Relaxed structures: Fm-3m Au(111) on I-42d CuAlTe2(110)

15 cells of Au(111) on 2 of CuAlTe2(110), with [1-32] along [1-11]; the film is strained by −2.8% and −4.7% in the plane and +5.0% along its normal. The learned potential PET-MAD placed the film on the substrate, for up to three pairs of terminations. DFT then relaxed up to 6 Å on each side of the interface, with the rest of the substrate held and the rest of the film rigid, and the same atoms of each slab alone.

The interface (Al18Au75Cu18Te36), relaxed in r2SCAN+rVV10:
147
Lattice="7.3394 0 0 2.5272 13.8676 0 0 0 43.2" pbc="T T F"
Te 7.248 2.566 6.695
Te 4.842 9.5 6.695
Te 2.344 6.087 7.037
Te 7.277 13.021 7.037
Cu 6.935 0.307 7.736
Cu 4.529 7.241 7.736
Al 1.873 3.648 7.828
Al 6.806 10.581 7.828
Cu 6.497 3.397 8.989
Cu 4.091 10.33 8.989
Al 3.651 0.074 9.201
Te 3.84 2.682 9.226
Te 6.152 5.999 9.209
Al 8.584 7.007 9.201
Te 8.774 9.615 9.226
Te 3.746 12.933 9.209
Te 7.397 2.599 11.288
Cu 2.492 3.472 11.271
Al 4.923 6.899 11.331
Te 4.991 9.533 11.288
Cu 7.425 10.406 11.271
Al 9.856 13.833 11.331
Te 2.444 6.05 11.36
Te 7.377 12.984 11.36
Cu 3.67 0 13.448
Te 3.663 2.569 13.41
Al 6.136 3.467 13.448
Cu 1.264 6.934 13.448
Te 8.596 9.503 13.41
Al 3.73 10.401 13.448
Te 6.173 6.098 13.486
Te 3.767 13.032 13.486
Te 2.504 6.098 15.537
Te 7.437 13.032 15.537
Cu 0 0 15.575
Te 7.333 2.569 15.613
Al 2.467 3.467 15.575
Cu 4.933 6.934 15.575
Te 4.926 9.503 15.613
Al 7.4 10.401 15.575
Al 3.67 0 17.703
Te 3.707 2.631 17.74
Cu 6.136 3.467 17.703
Te 6.13 6.036 17.665
Al 1.264 6.934 17.703
Te 8.64 9.565 17.74
Cu 3.73 10.401 17.703
Te 3.724 12.97 17.665
Te 7.411 2.643 19.748
Te 4.991 9.538 19.738
Al 0.021 0.015 19.845
Te 7.429 12.925 19.823
Cu 2.499 3.458 19.853
Te 2.459 6.023 19.866
Al 4.949 6.909 19.871
Cu 7.421 10.353 19.864
Cu 3.632 0.063 21.759
Al 3.666 10.4 21.822
Te 3.719 2.584 21.937
Al 6.169 3.477 21.902
Cu 8.531 6.949 21.873
Te 8.571 9.492 21.987
Te 3.792 13.014 22.004
Te 6.124 6.101 22.104
Te 7.415 13.046 23.806
Te 7.562 2.434 23.862
Te 2.384 5.968 23.927
Te 5.012 9.493 23.862
Cu 4.774 6.929 24.239
Cu 2.562 13.646 24.205
Al 2.782 3.307 24.335
Al 7.531 10.442 24.28
Au 4.787 2.643 26.034
Au 7.983 6.307 26.163
Au 8.495 9.094 26.214
Au 9.037 11.833 26.154
Au 4.255 12.811 26.206
Au 5.366 5.383 26.322
Au 3.792 10.034 26.341
Au 2.232 1.683 26.383
Au 6.838 13.722 26.404
Au 7.375 3.526 26.48
Au 3.263 7.261 26.489
Au 5.927 8.101 26.508
Au 6.925 0.725 26.6
Au 6.398 10.949 26.627
Au 2.735 4.43 26.655
Au 2.171 10.34 28.819
Au 2.766 0.155 28.882
Au 5.36 1.1 28.902
Au 5.863 3.859 28.884
Au 1.135 4.797 28.945
Au 6.401 6.624 28.925
Au 1.659 7.575 28.86
Au 4.269 8.495 28.939
Au 4.781 11.263 28.93
Au 0.652 2.01 28.968
Au 3.268 2.92 29.005
Au 3.777 5.718 28.995
Au 6.903 9.393 28.997
Au 7.419 12.193 28.981
Au 2.685 13.079 28.954
Au 1.183 0.48 31.41
Au 3.798 1.405 31.41
Au 6.413 2.329 31.41
Au 1.689 3.254 31.41
Au 4.304 4.178 31.41
Au 6.919 5.103 31.41
Au 2.194 6.027 31.41
Au 4.809 6.952 31.41
Au 7.424 7.876 31.41
Au 2.7 8.801 31.41
Au 5.314 9.725 31.41
Au 7.93 10.65 31.41
Au 3.205 11.574 31.41
Au 5.82 12.499 31.41
Au 8.435 13.423 31.41
Au 6.948 0.786 33.913
Au 2.224 1.71 33.913
Au 4.839 2.635 33.913
Au 7.454 3.559 33.913
Au 2.729 4.484 33.913
Au 5.344 5.408 33.913
Au 7.959 6.333 33.913
Au 3.235 7.257 33.913
Au 5.85 8.182 33.913
Au 8.465 9.106 33.913
Au 3.74 10.031 33.913
Au 6.355 10.955 33.913
Au 8.97 11.88 33.913
Au 4.246 12.805 33.913
Au 6.861 13.729 33.913
Au 2.758 0.176 36.481
Au 5.373 1.1 36.481
Au 0.648 2.025 36.481
Au 3.263 2.949 36.481
Au 5.878 3.874 36.481
Au 1.154 4.798 36.481
Au 3.769 5.723 36.481
Au 6.384 6.647 36.481
Au 1.659 7.572 36.481
Au 4.274 8.496 36.481
Au 6.889 9.421 36.481
Au 2.165 10.345 36.481
Au 4.78 11.27 36.481
Au 7.395 12.194 36.481
Au 2.67 13.119 36.481

The strained slab of Fm-3m Au(111) alone (Au75), relaxed in r2SCAN+rVV10:
75
Lattice="7.3394 0 0 2.5272 13.8676 0 0 0 24" pbc="T T F"
Au 6.978 0.742 6.964
Au 2.254 1.666 6.966
Au 4.869 2.591 6.965
Au 7.484 3.515 6.966
Au 2.759 4.44 6.967
Au 5.374 5.364 6.965
Au 7.989 6.289 6.966
Au 3.265 7.213 6.966
Au 5.88 8.138 6.966
Au 8.495 9.062 6.966
Au 3.77 9.987 6.966
Au 6.385 10.911 6.966
Au 9 11.836 6.966
Au 4.276 12.76 6.966
Au 6.891 13.685 6.964
Au 2.767 0.154 9.527
Au 5.382 1.079 9.527
Au 0.657 2.003 9.528
Au 3.273 2.927 9.528
Au 5.887 3.852 9.527
Au 1.163 4.777 9.527
Au 3.778 5.701 9.528
Au 6.393 6.626 9.527
Au 1.669 7.55 9.527
Au 4.283 8.475 9.528
Au 6.898 9.399 9.527
Au 2.174 10.324 9.527
Au 4.789 11.248 9.527
Au 7.404 12.173 9.527
Au 2.679 13.097 9.527
Au 1.181 0.473 12.006
Au 3.796 1.397 12.006
Au 6.411 2.322 12.006
Au 1.686 3.246 12.006
Au 4.301 4.171 12.006
Au 6.916 5.095 12.006
Au 2.192 6.02 12.006
Au 4.807 6.944 12.006
Au 7.422 7.869 12.006
Au 2.697 8.793 12.006
Au 5.312 9.718 12.006
Au 7.927 10.642 12.006
Au 3.203 11.567 12.006
Au 5.818 12.491 12.006
Au 8.433 13.416 12.006
Au 6.946 0.778 14.51
Au 2.222 1.703 14.51
Au 4.837 2.627 14.51
Au 7.452 3.552 14.51
Au 2.727 4.476 14.51
Au 5.342 5.401 14.51
Au 7.957 6.325 14.51
Au 3.233 7.25 14.51
Au 5.847 8.174 14.51
Au 8.462 9.099 14.51
Au 3.738 10.023 14.51
Au 6.353 10.948 14.51
Au 8.968 11.872 14.51
Au 4.243 12.797 14.51
Au 6.858 13.721 14.51
Au 2.756 0.168 17.077
Au 5.371 1.093 17.077
Au 0.646 2.017 17.077
Au 3.261 2.941 17.077
Au 5.876 3.866 17.077
Au 1.151 4.791 17.077
Au 3.766 5.715 17.077
Au 6.381 6.64 17.077
Au 1.657 7.564 17.077
Au 4.272 8.489 17.077
Au 6.887 9.413 17.077
Au 2.162 10.338 17.077
Au 4.777 11.262 17.077
Au 7.392 12.187 17.077
Au 2.668 13.111 17.077
